Relaxed structures from a DFT study of GaMe3 adsorbed on bare MgO(100)

They can include metastable forms and reference structures, such as a clean host or a free molecule. Learned potentials proposed many of the starting structures, and made any amorphous part.

A slab (C3GaH9Mg48O48), relaxed in r2SCAN+rVV10 with the first 32 atoms held:
109
Lattice="11.8655 0 0 0 11.8655 0 0 0 25" pbc="T T F"
O 1.464 1.476 5
O 4.431 1.476 5
O 7.397 1.476 5
O 10.364 1.476 5
Mg 2.948 2.96 5.04
Mg 5.915 2.96 5.04
Mg 8.881 2.96 5.04
Mg 11.847 2.96 5.04
O 1.464 4.442 5
O 4.431 4.442 5
O 7.397 4.442 5
O 10.364 4.442 5
Mg 2.948 5.926 5.04
Mg 5.915 5.926 5.04
Mg 8.881 5.926 5.04
Mg 11.847 5.926 5.04
O 1.464 7.408 5
O 4.431 7.408 5
O 7.397 7.408 5
O 10.364 7.408 5
Mg 2.948 8.892 5.04
Mg 5.915 8.892 5.04
Mg 8.881 8.892 5.04
Mg 11.847 8.892 5.04
O 1.464 10.375 5
O 4.431 10.375 5
O 7.397 10.375 5
O 10.364 10.375 5
Mg 2.948 11.859 5.04
Mg 5.915 11.859 5.04
Mg 8.881 11.859 5.04
Mg 11.847 11.859 5.04
O 2.936 0.005 7.132
O 11.859 0.004 7.141
Mg 1.458 1.482 7.108
Mg 4.432 1.477 7.122
Mg 7.398 1.476 7.115
Mg 10.367 1.477 7.133
O 2.937 2.947 7.141
O 11.856 2.95 7.145
O 5.913 2.961 7.116
O 8.879 2.959 7.115
Mg 1.464 4.439 7.133
Mg 4.432 4.444 7.12
Mg 7.397 4.444 7.117
Mg 10.362 4.445 7.119
O 2.95 5.925 7.117
O 5.914 5.926 7.118
O 8.877 5.929 7.114
O 11.847 5.927 7.115
Mg 1.465 7.408 7.115
Mg 4.433 7.407 7.118
Mg 7.398 7.408 7.118
Mg 10.362 7.409 7.117
O 2.952 8.892 7.114
O 5.915 8.891 7.118
O 8.88 8.892 7.117
O 11.846 8.893 7.116
Mg 1.463 10.374 7.122
Mg 4.436 10.371 7.115
Mg 7.399 10.373 7.118
Mg 10.362 10.374 7.121
O 5.914 11.854 7.114
O 8.881 11.856 7.117
O 4.435 1.466 9.209
O 7.395 1.476 9.233
O 10.356 1.47 9.226
Mg 2.991 2.991 9.241
Mg 5.921 2.957 9.198
Mg 8.87 2.961 9.193
O 1.472 4.45 9.225
O 4.442 4.449 9.236
O 7.395 4.442 9.234
O 10.345 4.461 9.213
Mg 2.947 5.931 9.198
Mg 5.917 5.926 9.2
Mg 8.879 5.928 9.197
Mg 11.845 5.936 9.193
O 1.465 7.411 9.233
O 4.431 7.409 9.236
O 7.397 7.409 9.237
O 10.364 7.411 9.234
Mg 2.948 8.884 9.193
Mg 5.917 8.889 9.2
Mg 8.88 8.889 9.2
Mg 11.849 8.885 9.198
O 1.475 10.371 9.209
O 4.438 10.368 9.237
O 7.397 10.375 9.236
O 10.356 10.364 9.235
Mg 2.986 11.821 9.201
Mg 11.815 11.815 9.243
Mg 5.922 11.858 9.193
Mg 8.875 11.859 9.198
Mg 11.794 3.013 9.268
O 1.463 1.477 9.41
Ga 1.309 1.625 11.436
H 10.774 2.829 11.568
H 3.468 3.167 11.624
H 0.198 4.058 11.609
H 11.58 11.364 11.617
H 3.907 1.48 11.894
C 11.806 3.028 11.867
H 1.392 10.888 11.885
C 3.114 2.215 12.042
C 0.675 11.697 12.032
H 11.808 2.984 12.961
H 3.019 2.396 13.118
H 0.495 11.795 13.107

A slab (C3GaH9Mg48O48), relaxed in r2SCAN+rVV10 with the first 32 atoms held:
109
Lattice="11.8655 0 0 0 11.8655 0 0 0 25" pbc="T T F"
O 1.464 1.476 5
O 4.431 1.476 5
O 7.397 1.476 5
O 10.364 1.476 5
Mg 2.948 2.96 5.04
Mg 5.915 2.96 5.04
Mg 8.881 2.96 5.04
Mg 11.847 2.96 5.04
O 1.464 4.442 5
O 4.431 4.442 5
O 7.397 4.442 5
O 10.364 4.442 5
Mg 2.948 5.926 5.04
Mg 5.915 5.926 5.04
Mg 8.881 5.926 5.04
Mg 11.847 5.926 5.04
O 1.464 7.408 5
O 4.431 7.408 5
O 7.397 7.408 5
O 10.364 7.408 5
Mg 2.948 8.892 5.04
Mg 5.915 8.892 5.04
Mg 8.881 8.892 5.04
Mg 11.847 8.892 5.04
O 1.464 10.375 5
O 4.431 10.375 5
O 7.397 10.375 5
O 10.364 10.375 5
Mg 2.948 11.859 5.04
Mg 5.915 11.859 5.04
Mg 8.881 11.859 5.04
Mg 11.847 11.859 5.04
Mg 1.462 1.474 7.119
Mg 4.431 1.474 7.121
Mg 7.401 1.472 7.117
Mg 10.365 1.474 7.118
O 2.96 2.97 7.137
O 5.902 2.971 7.134
O 8.88 2.956 7.115
O 11.848 2.956 7.116
Mg 1.466 4.444 7.129
Mg 7.397 4.444 7.126
Mg 10.364 4.442 7.116
Mg 4.429 4.45 7.107
O 2.958 5.915 7.144
O 5.904 5.914 7.144
O 8.88 5.926 7.116
O 11.846 5.926 7.116
Mg 1.463 7.411 7.119
Mg 4.431 7.405 7.134
Mg 7.399 7.41 7.121
Mg 10.364 7.41 7.118
O 2.948 8.893 7.115
O 5.916 8.892 7.116
O 8.882 8.894 7.116
O 11.844 8.895 7.114
Mg 1.463 10.375 7.117
Mg 4.431 10.374 7.114
Mg 7.399 10.374 7.117
Mg 10.364 10.375 7.117
O 2.945 11.859 7.114
O 5.918 11.858 7.114
O 8.881 11.858 7.118
O 11.847 11.858 7.118
O 1.46 1.467 9.238
O 4.436 1.472 9.204
O 7.403 1.468 9.238
O 10.364 1.476 9.236
Mg 2.917 2.918 9.223
Mg 5.948 2.919 9.208
Mg 8.888 2.959 9.196
Mg 11.842 2.959 9.197
O 1.459 4.432 9.22
O 7.402 4.431 9.215
O 10.363 4.442 9.235
Mg 8.888 5.925 9.199
Mg 11.839 5.927 9.197
O 1.448 7.426 9.216
O 4.433 7.416 9.229
O 7.411 7.421 9.227
O 10.363 7.408 9.234
Mg 2.948 8.901 9.193
Mg 5.913 8.899 9.196
Mg 8.883 8.893 9.199
Mg 11.845 8.894 9.197
O 1.466 10.377 9.234
O 4.431 10.377 9.231
O 7.397 10.376 9.235
O 10.364 10.376 9.237
Mg 2.951 11.851 9.196
Mg 5.913 11.85 9.194
Mg 8.883 11.855 9.201
Mg 11.846 11.856 9.201
Mg 2.896 5.972 9.264
Mg 5.96 5.963 9.257
O 4.43 4.441 9.411
Ga 4.37 4.645 11.44
H 6.32 6.514 11.496
H 2.709 6.795 11.471
H 1.821 5.284 11.747
H 3.239 2.284 11.781
H 4.987 2.124 11.902
H 6.959 4.907 11.87
C 2.781 5.785 11.886
C 6.079 5.547 11.955
C 4.15 2.791 12.122
H 5.939 5.776 13.017
H 2.913 5.938 12.962
H 4.067 2.867 13.211

A slab (C3GaH9Mg48O48), relaxed in r2SCAN+rVV10 with the first 32 atoms held:
109
Lattice="11.8655 0 0 0 11.8655 0 0 0 25" pbc="T T F"
O 1.464 1.476 5
O 4.431 1.476 5
O 7.397 1.476 5
O 10.364 1.476 5
Mg 2.948 2.96 5.04
Mg 5.915 2.96 5.04
Mg 8.881 2.96 5.04
Mg 11.847 2.96 5.04
O 1.464 4.442 5
O 4.431 4.442 5
O 7.397 4.442 5
O 10.364 4.442 5
Mg 2.948 5.926 5.04
Mg 5.915 5.926 5.04
Mg 8.881 5.926 5.04
Mg 11.847 5.926 5.04
O 1.464 7.408 5
O 4.431 7.408 5
O 7.397 7.408 5
O 10.364 7.408 5
Mg 2.948 8.892 5.04
Mg 5.915 8.892 5.04
Mg 8.881 8.892 5.04
Mg 11.847 8.892 5.04
O 1.464 10.375 5
O 4.431 10.375 5
O 7.397 10.375 5
O 10.364 10.375 5
Mg 2.948 11.859 5.04
Mg 5.915 11.859 5.04
Mg 8.881 11.859 5.04
Mg 11.847 11.859 5.04
Mg 1.462 1.478 7.117
Mg 4.431 1.477 7.114
Mg 7.399 1.476 7.117
Mg 10.364 1.476 7.118
O 2.946 2.96 7.116
O 5.914 2.958 7.115
O 8.884 2.956 7.114
O 11.847 2.958 7.117
Mg 1.464 4.441 7.121
Mg 4.432 4.446 7.133
Mg 7.4 4.44 7.119
Mg 10.364 4.441 7.117
O 2.959 5.937 7.141
O 5.905 5.935 7.144
O 8.882 5.926 7.115
O 11.848 5.925 7.116
Mg 1.464 7.407 7.123
Mg 4.437 7.402 7.108
Mg 7.395 7.408 7.132
Mg 10.363 7.409 7.115
O 2.96 8.88 7.132
O 5.902 8.881 7.14
O 8.88 8.895 7.116
O 11.847 8.896 7.114
Mg 1.46 10.38 7.115
Mg 4.432 10.376 7.122
Mg 7.399 10.377 7.12
Mg 10.362 10.377 7.118
O 2.944 11.858 7.114
O 5.916 11.858 7.115
O 8.881 11.858 7.117
O 11.846 11.859 7.118
Mg 2.948 0.001 9.193
Mg 5.912 -0.001 9.198
O 1.465 1.476 9.235
O 4.431 1.474 9.232
O 7.397 1.474 9.234
O 10.364 1.476 9.237
Mg 5.916 2.949 9.192
Mg 2.949 2.954 9.197
Mg 8.883 2.957 9.197
Mg 11.845 2.959 9.2
O 1.454 4.434 9.234
O 4.426 4.435 9.226
O 7.416 4.424 9.213
O 10.366 4.443 9.234
Mg 2.904 5.893 9.246
Mg 8.891 5.924 9.193
Mg 11.841 5.928 9.198
O 1.461 7.42 9.21
O 7.405 7.417 9.224
O 10.365 7.409 9.233
Mg 2.911 8.93 9.202
Mg 5.946 8.935 9.238
Mg 8.886 8.891 9.198
Mg 11.839 8.892 9.193
O 1.458 10.383 9.237
O 4.422 10.379 9.207
O 7.404 10.386 9.236
O 10.364 10.375 9.236
Mg 8.881 11.861 9.2
Mg 11.844 11.862 9.2
Mg 5.968 5.873 9.267
O 4.433 7.408 9.41
Ga 4.566 7.242 11.438
H 5.831 4.871 11.565
H 2.461 5.605 11.589
H 7.022 6.196 11.611
H 6.053 9.43 11.657
C 6.001 5.907 11.869
H 1.964 7.274 11.881
H 4.354 9.835 11.897
C 2.782 6.564 12.017
C 5.101 9.057 12.059
H 5.955 5.903 12.964
H 2.883 6.371 13.09
H 5.264 8.967 13.139
